Relaxed surfaces of PtAu2 (P-3m1)

Miller indices refer to the conventional cell with roughly a = 2.9 Å, c = 7.0 Å. A slab's termination, or an adsorbate's site, needn't be the most stable one. Unless it was free, the lattice is the bulk crystal's, which may come from another functional.

A (0001) slab (4 Au and 2 Pt atoms), relaxed in r2SCAN+rVV10:
6
Lattice="2.8412 0 0 -1.4206 2.4606 0 0 0 25.9184" pbc="T T F"
Au 1.421 0.82 7.101
Pt 0 0 9.452
Au 0 1.64 11.771
Au 1.421 0.82 14.147
Pt 0 0 16.466
Au 0 1.64 18.818

A (01-11) slab (14 Au and 7 Pt atoms), relaxed in r2SCAN+rVV10:
21
Lattice="2.8412 0 0 -1.4206 7.46 0 0 0 28.1701" pbc="T T F"
Au 1.421 2.585 6.952
Au 0 5.144 6.965
Pt 0 0.166 7.308
Au 0 3.301 9.352
Au 1.421 5.798 9.42
Pt 1.421 0.871 9.551
Au 1.421 4.075 11.718
Pt 0 1.628 11.799
Au 0 6.593 11.773
Pt 1.421 2.435 14.085
Au 0 4.896 14.067
Au 1.421 7.433 14.103
Pt 0 3.241 16.371
Au 1.421 5.737 16.397
Au 1.421 0.795 16.452
Pt 1.421 3.998 18.619
Au 0 1.569 18.818
Au 0 6.532 18.75
Pt 0 4.704 20.862
Au 1.421 2.285 21.218
Au 1.421 7.185 21.205

A (02-23) slab (20 Au and 10 Pt atoms), relaxed in r2SCAN+rVV10:
30
Lattice="2.8412 0 0 -1.4206 15.9021 0 0 0 24.7357" pbc="T T F"
Au 1.421 2.195 7.122
Au 0 13.409 7.689
Pt 1.421 15.799 7.686
Au 1.421 10.992 8.03
Au 1.421 6.338 8.723
Pt 0 8.736 8.762
Au 0 3.857 8.887
Pt 1.421 1.215 9.713
Au 1.421 14.508 10.077
Au 0 12.036 10.35
Pt 1.421 9.694 10.927
Au 1.421 4.758 11.232
Au 0 7.248 11.165
Pt 0 2.36 11.708
Au 0 15.796 12.18
Au 1.421 13.197 12.556
Pt 0 10.731 13.028
Au 1.421 8.333 13.504
Au 0 5.842 13.571
Pt 1.421 3.397 13.809
Au 0 1.055 14.386
Au 0 14.485 14.658
Pt 1.421 11.876 15.023
Au 0 9.234 15.848
Pt 0 4.355 15.973
Au 1.421 6.753 16.013
Au 1.421 2.099 16.705
Pt 0 13.194 17.05
Au 1.421 15.584 17.047
Au 1.421 10.896 17.614

A (10-10) slab (12 Au and 6 Pt atoms), relaxed in r2SCAN+rVV10:
18
Lattice="2.8412 0 0 0 7.0425 0 0 0 28.1633" pbc="T T F"
Au 0 5.245 7.162
Pt 1.421 0.338 8.214
Au 0 2.666 8.357
Au 1.421 4.836 9.581
Pt 0 0.103 10.542
Au 1.421 2.426 11.055
Au 0 4.722 12.059
Pt 1.421 0.018 12.887
Au 0 2.346 13.607
Au 1.421 4.697 14.556
Pt 0 7.025 15.276
Au 1.421 2.32 16.104
Au 0 4.616 17.108
Pt 1.421 6.939 17.622
Au 0 2.207 18.582
Au 1.421 4.376 19.807
Pt 0 6.704 19.949
Au 1.421 1.797 21.001

A (02-21) slab (40 Au and 20 Pt atoms), relaxed in r2SCAN+rVV10:
60
Lattice="2.8412 0 0 0 28.5966 0 0 0 26.3393" pbc="T T F"
Au 1.421 3.234 7.371
Pt 0 0.871 7.491
Au 0 17.269 7.709
Au 0 5.599 7.848
Au 1.421 19.725 7.932
Au 0 10.268 8.393
Au 1.421 24.428 8.41
Pt 0 22.041 8.536
Pt 1.421 7.879 8.562
Au 0 26.879 8.693
Au 1.421 12.688 8.766
Pt 0 14.96 9.569
Pt 1.421 0.613 9.709
Au 0 3.062 9.91
Au 1.421 17.333 10.106
Au 1.421 5.493 10.401
Au 0 19.798 10.49
Pt 0 7.908 10.89
Au 1.421 10.329 10.901
Pt 1.421 22.228 10.861
Au 0 24.642 10.917
Au 0 12.773 11.333
Au 1.421 27.026 11.411
Pt 0 0.86 12.001
Pt 1.421 15.201 11.985
Au 1.421 3.309 12.39
Au 0 17.652 12.532
Au 0 5.747 12.914
Au 1.421 20.097 12.975
Pt 1.421 8.178 13.187
Pt 0 22.536 13.153
Au 0 10.616 13.364
Au 1.421 24.967 13.425
Au 1.421 13.062 13.807
Au 0 27.404 13.95
Pt 1.421 1.257 14.338
Pt 0 15.512 14.354
Au 0 3.687 14.928
Au 1.421 17.94 15.006
Au 1.421 6.072 15.422
Au 0 20.385 15.438
Pt 1.421 22.806 15.449
Pt 0 8.486 15.478
Au 1.421 10.916 15.85
Au 0 25.221 15.938
Au 0 13.381 16.234
Au 1.421 27.652 16.429
Pt 0 1.504 16.631
Pt 1.421 15.754 16.771
Au 1.421 3.835 17.646
Au 0 18.026 17.573
Pt 1.421 8.673 17.804
Pt 0 22.835 17.778
Au 0 6.286 17.929
Au 1.421 20.446 17.947
Au 0 10.989 18.407
Au 1.421 25.115 18.491
Au 1.421 13.445 18.63
Pt 1.421 1.246 18.848
Au 0 27.48 18.969

A (13-42) slab (32 Au and 16 Pt atoms), relaxed in r2SCAN+rVV10:
48
Lattice="8.5915 0 0 2.9539 8.5534 0 0 0 24.277" pbc="T T F"
Au 1.507 2.573 7.164
Au 4.466 2.581 7.169
Pt 7.303 2.622 7.441
Au 3.045 4.902 7.643
Au 8.736 4.948 7.604
Pt 5.88 4.854 8
Au 7.278 7.17 8.253
Au 10.241 7.198 8.256
Pt 4.455 7.102 8.601
Au 2.898 0.911 8.885
Au 5.807 0.877 8.949
Pt 8.675 0.921 9.11
Au 1.454 3.334 9.805
Au 4.345 3.312 9.841
Pt 7.226 3.345 9.941
Au 8.644 5.74 10.402
Au 2.918 5.694 10.476
Pt 5.804 5.718 10.578
Au 7.222 8.084 11.043
Pt 4.374 8.08 11.14
Au 10.118 8.067 11.104
Au 2.86 1.876 11.744
Au 5.744 1.846 11.803
Pt 8.596 1.874 11.807
Au 4.322 4.273 12.533
Pt 7.178 4.275 12.47
Au 10.03 4.303 12.474
Pt 5.763 6.623 13.137
Au 2.914 6.618 13.234
Au 8.61 6.636 13.173
Pt 1.378 0.432 13.699
Au 4.265 0.456 13.801
Au 7.13 0.41 13.875
Pt 8.548 2.805 14.336
Au 2.837 2.837 14.436
Au 5.728 2.815 14.472
Pt 7.098 5.228 15.167
Au 9.966 5.272 15.328
Au 4.284 5.239 15.392
Pt 5.681 7.6 15.676
Au 2.858 7.533 16.024
Au 8.486 7.505 16.021
Pt 1.303 1.296 16.277
Au 4.137 1.247 16.634
Au 7.037 1.201 16.673
Pt 8.47 3.528 16.836
Au 2.717 3.569 17.108
Au 5.675 3.577 17.113

A (01-12) slab (16 Au and 8 Pt atoms), relaxed in r2SCAN+rVV10:
24
Lattice="2.8412 0 0 0 8.5915 0 0 0 29.6608" pbc="T T F"
Au 1.421 2.231 7.113
Pt 0 0.063 8.006
Au 1.421 6.296 8.241
Au 0 3.925 8.844
Pt 1.421 1.568 9.902
Au 0 7.596 10.507
Au 1.421 5.152 11.022
Pt 0 2.876 11.842
Au 1.421 0.457 12.488
Au 0 6.559 13.118
Pt 1.421 4.231 13.828
Au 0 1.864 14.522
Au 1.421 8.002 15.139
Pt 0 5.634 15.832
Au 1.421 3.307 16.542
Au 0 0.817 17.173
Pt 1.421 6.99 17.819
Au 0 4.713 18.638
Au 1.421 2.269 19.154
Pt 0 8.298 19.759
Au 1.421 5.941 20.817
Au 0 3.57 21.42
Pt 1.421 1.211 21.655
Au 0 7.635 22.548

A (01-14) slab (20 Au and 10 Pt atoms), relaxed in r2SCAN+rVV10:
30
Lattice="2.8412 0 0 0 12.1024 0 0 0 29.9384" pbc="T T F"
Au 1.421 1.96 7.321
Au 0 4.044 8.511
Pt 0 0.126 8.793
Au 1.421 10.07 9.744
Au 1.421 6.038 9.797
Pt 1.421 2.12 10.174
Au 0 8.048 11.104
Pt 0 4.12 11.444
Au 0 12.054 11.509
Pt 1.421 6.143 12.74
Au 1.421 9.939 12.752
Au 1.421 1.996 12.92
Au 0 4.065 14.221
Pt 0 8.05 14.212
Au 0 11.93 14.315
Au 1.421 6.08 15.623
Au 1.421 1.843 15.717
Pt 1.421 9.96 15.727
Au 0 3.911 17.019
Au 0 8.071 17.187
Pt 0 11.867 17.199
Au 1.421 5.956 18.43
Pt 1.421 1.788 18.494
Au 1.421 9.962 18.835
Pt 0 3.787 19.764
Au 0 11.972 20.141
Au 0 7.94 20.195
Pt 1.421 5.781 21.146
Au 1.421 1.863 21.427
Au 0 3.947 22.618

A (01-15) slab (20 Au and 10 Pt atoms), relaxed in r2SCAN+rVV10:
30
Lattice="2.8412 0 0 -1.4206 14.176 0 0 0 28.4474" pbc="T T F"
Au 1.421 1.814 7.373
Au 0 4.029 8.325
Pt 0 0.11 9.002
Au 1.421 6.137 9.441
Pt 1.421 2.234 10.159
Au 0 12.226 10.163
Au 0 8.248 10.549
Pt 0 4.355 11.22
Au 0 0.154 11.722
Au 1.421 10.349 11.708
Pt 1.421 6.517 12.343
Au 1.421 2.403 12.862
Au 0 12.326 13.233
Pt 0 8.646 13.528
Au 0 4.666 13.973
Au 0 0.377 14.474
Pt 1.421 10.573 14.919
Au 1.421 6.893 15.214
Au 1.421 2.64 15.586
Pt 0 12.702 16.105
Au 0 4.889 16.725
Au 0 8.87 16.739
Pt 0 0.688 17.227
Au 1.421 10.972 17.899
Pt 1.421 2.81 18.289
Au 1.421 6.993 18.284
Au 0 13.082 19.006
Pt 0 4.934 19.446
Au 0 1.014 20.122
Au 1.421 3.229 21.075

A (10-13) slab (18 Au and 9 Pt atoms), relaxed in r2SCAN+rVV10:
27
Lattice="2.8412 0 0 1.4206 10.2023 0 0 0 28.9121" pbc="T T F"
Au 2.841 2.156 7.158
Pt 2.841 4.748 7.989
Au 2.841 7.564 8.073
Au 1.421 0.142 8.494
Pt 1.421 2.937 9.484
Au 1.421 5.968 10
Au 1.421 8.784 10.383
Pt 2.841 1.241 11.072
Au 2.841 4.107 11.634
Au 2.841 6.999 12.207
Pt 2.841 9.719 12.741
Au 1.421 2.312 13.316
Au 1.421 5.169 13.903
Pt 1.421 7.942 14.456
Au 2.841 0.513 15.009
Au 2.841 3.371 15.596
Pt 2.841 6.165 16.171
Au 2.841 8.885 16.706
Au 1.421 1.575 17.279
Pt 1.421 4.441 17.84
Au 1.421 7.1 18.529
Au 1.421 9.916 18.912
Pt 2.841 2.746 19.428
Au 2.841 5.541 20.418
Au 2.841 8.321 20.839
Pt 1.421 0.935 20.924
Au 1.421 3.526 21.754

A (11-23) slab (40 Au and 20 Pt atoms), relaxed in r2SCAN+rVV10:
60
Lattice="8.5915 0 0 2.8188 9.43 0 0 0 26.3941" pbc="T T F"
Au 4.249 7.145 7.243
Au 7.183 7.151 7.234
Pt 9.937 7.211 7.517
Au 1.403 0.323 8.206
Au 4.34 0.32 8.214
Au 2.805 4.973 8.154
Au 5.746 4.959 8.189
Pt 8.512 5.098 8.526
Pt 7.1 0.366 8.57
Au 1.361 2.888 9.215
Au 4.294 2.878 9.245
Pt 7.101 2.98 9.587
Au 5.756 7.659 9.578
Au 2.91 7.686 9.667
Pt 8.549 7.707 9.727
Au 2.905 0.867 10.648
Au 4.352 5.449 10.691
Pt 5.705 0.905 10.811
Au 8.649 0.906 10.762
Au 10.077 5.505 10.76
Pt 7.145 5.549 10.853
Au 2.916 3.363 11.888
Pt 5.741 3.418 12.004
Au 8.63 3.429 11.966
Au 4.368 8.101 11.996
Pt 7.163 8.15 12.02
Au 10.04 8.158 12.015
Au 1.508 1.258 13.173
Pt 4.345 1.286 13.176
Au 7.195 1.314 13.223
Au 2.941 5.929 13.171
Pt 5.791 5.956 13.218
Au 8.629 5.985 13.221
Au 1.506 3.814 14.428
Pt 4.395 3.825 14.39
Au 2.915 8.514 14.379
Pt 5.792 8.523 14.375
Au 8.587 8.572 14.399
Au 7.22 3.88 14.506
Pt 2.991 1.694 15.541
Au 8.65 1.738 15.634
Pt 4.432 6.337 15.583
Au 10.079 6.337 15.632
Au 5.784 1.794 15.703
Au 7.231 6.376 15.746
Pt 4.406 8.966 16.668
Au 10.045 8.987 16.727
Pt 3.035 4.263 16.807
Au 7.199 9.014 16.816
Au 5.843 4.364 17.149
Au 8.775 4.355 17.179
Pt 3.036 6.877 17.824
Pt 1.624 2.145 17.868
Au 4.39 2.283 18.205
Au 7.331 2.27 18.24
Au 5.796 6.922 18.181
Au 8.733 6.92 18.188
Pt 0.199 0.031 18.877
Au 2.953 0.092 19.16
Au 5.887 0.098 19.151

A (02-21) slab (20 Au and 10 Pt atoms), relaxed in r2SCAN+rVV10 with the first 12 atoms held:
30
Lattice="2.8412 0 0 -1.4206 14.2983 0 0 0 25.9421" pbc="T T F"
Au 0 12.711 10.746
Pt 0 0.847 11.153
Au 1.421 3.281 11.56
Au 0 5.773 11.958
Pt 1.421 8.208 12.365
Au 0 10.642 12.772
Au 1.421 13.134 13.17
Pt 1.421 1.27 13.577
Au 0 3.705 13.984
Au 1.421 6.197 14.382
Pt 0 8.631 14.789
Au 1.421 11.066 15.196
Au 0 5.407 7.168
Pt 1.421 7.732 7.751
Au 0 10.103 7.757
Au 1.421 12.504 8.16
Pt 1.421 0.509 8.837
Au 0 2.893 8.856
Au 1.421 5.305 9.56
Pt 0 7.861 10.059
Au 1.421 10.282 10.283
Au 0 13.494 15.659
Pt 0 1.617 15.884
Au 1.421 4.173 16.383
Au 0 6.585 17.086
Pt 1.421 8.969 17.105
Au 0 11.272 17.783
Pt 1.421 1.746 18.191
Au 1.421 13.674 18.185
Au 0 4.071 18.774
